Relaxed crystal structures

Cs2LiGdCl6 (Fm-3m), relaxed in r2SCAN+rVV10:
{"group": "Fm-3m", "cell": {"a": 10.432}, "sites": [["Cs", "8c", 0.25, 0.25, 0.25], ["Li", "4a", 0, 0, 0], ["Gd", "4b", 0.5, 0.5, 0.5], ["Cl", "24e", 0.2457, 0, 0]]}

Cs2NaLaCl6 (Fm-3m), relaxed in r2SCAN+rVV10:
{"group": "Fm-3m", "cell": {"a": 10.897}, "sites": [["Cs", "8c", 0.25, 0.25, 0.25], ["Na", "4a", 0, 0, 0], ["La", "4b", 0.5, 0.5, 0.5], ["Cl", "24e", 0.2472, 0, 0]]}

Cs2KScCl6 (Fm-3m), relaxed in r2SCAN+rVV10:
{"group": "Fm-3m", "cell": {"a": 10.804}, "sites": [["Cs", "8c", 0.25, 0.25, 0.25], ["K", "4a", 0, 0, 0], ["Sc", "4b", 0.5, 0.5, 0.5], ["Cl", "24e", 0.2707, 0, 0]]}

Cs2SrCaCl6 (Fm-3m), relaxed in r2SCAN+rVV10:
{"group": "Fm-3m", "cell": {"a": 10.982}, "sites": [["Cs", "8c", 0.25, 0.25, 0.25], ["Ca", "4a", 0, 0, 0], ["Sr", "4b", 0.5, 0.5, 0.5], ["Cl", "24e", 0.244, 0, 0]]}

Cs2KScCl6 (R3), relaxed in r2SCAN+rVV10:
{"group": "R3", "cell": {"a": 8.131, "c": 17.855}, "sites": [["Sc", "3a", 0, 0, 0], ["Cs", "3a", 0, 0, 0.5046], ["Cs", "3a", 0, 0, 0.755], ["K", "3a", 0, 0, 0.223], ["Cl", "9b", 0.223, 0.2649, 0.083], ["Cl", "9b", 0.7539, 0.7391, 0.9211]]}

Cs2LiLuCl6 (Fm-3m), relaxed in r2SCAN+rVV10:
{"group": "Fm-3m", "cell": {"a": 10.305}, "sites": [["Cs", "8c", 0.25, 0.25, 0.25], ["Li", "4a", 0, 0, 0], ["Lu", "4b", 0.5, 0.5, 0.5], ["Cl", "24e", 0.2502, 0, 0]]}

Cs2LiAlCl6 (Fm-3m), relaxed in PBE0:
{"group": "Fm-3m", "cell": {"a": 10.133}, "sites": [["Cs", "8c", 0.25, 0.25, 0.25], ["Li", "4a", 0, 0, 0], ["Al", "4b", 0.5, 0.5, 0.5], ["Cl", "24e", 0.268, 0, 0]]}

Cs2LiScCl6 (Fm-3m), relaxed in r2SCAN+rVV10:
{"group": "Fm-3m", "cell": {"a": 10.174}, "sites": [["Cs", "8c", 0.25, 0.25, 0.25], ["Li", "4a", 0, 0, 0], ["Sc", "4b", 0.5, 0.5, 0.5], ["Cl", "24e", 0.2551, 0, 0]]}
